Relaxed crystal structures

Tl2Pt3S4 (Fmmm), relaxed in r2SCAN+rVV10:
{"group": "Fmmm", "cell": {"a": 6.166, "b": 11.185, "c": 11.621}, "sites": [["Pt", "4a", 0, 0, 0], ["Pt", "8e", 0.25, 0.25, 0], ["S", "16m", 0, 0.1625, 0.1283], ["Tl", "8i", 0, 0, 0.3582]]}

Tl2PtS2 (P31m), relaxed in r2SCAN+rVV10:
{"group": "P31m", "cell": {"a": 10.797, "c": 3.581}, "sites": [["Pt", "3c", 0.2874, 0, 0], ["S", "6d", 0.3768, 0.1624, 0.5004], ["Tl", "1a", 0, 0, -0.0349], ["Tl", "3c", 0.5864, 0, -0.0748], ["Tl", "2b", "1/3", "2/3", 0.1852]]}

K2PtS2 (P-62m), relaxed in r2SCAN+rVV10:
{"group": "P-62m", "cell": {"a": 10.822, "c": 3.638}, "sites": [["K", "1a", 0, 0, 0], ["K", "2d", "1/3", "2/3", 0.5], ["K", "3g", 0.3804, 0, 0.5], ["Pt", "3g", 0.6894, 0, 0.5], ["S", "6j", 0.16, 0.7662, 0]]}

Tl2PtS2 (Cmc21), relaxed in r2SCAN+rVV10:
{"group": "Cmc2_1", "cell": {"a": 3.547, "b": 12.236, "c": 11.263}, "sites": [["Pt", "4a", 0, 0.8754, 0], ["S", "4a", 0, 0.4597, 0.103], ["S", "4a", 0, 0.296, 0.8923], ["Tl", "4a", 0, 0.1877, 0.1463], ["Tl", "4a", 0, 0.0596, 0.8304]]}

Tl2PtS2 (Pbam), relaxed in r2SCANh:
{"group": "Pbam", "cell": {"a": 6.225, "b": 11.01, "c": 3.549}, "sites": [["Pt", "2a", 0, 0, 0], ["Tl", "4g", 0.5968, 0.1556, 0], ["S", "4h", 0.1651, 0.1057, 0.5]]}
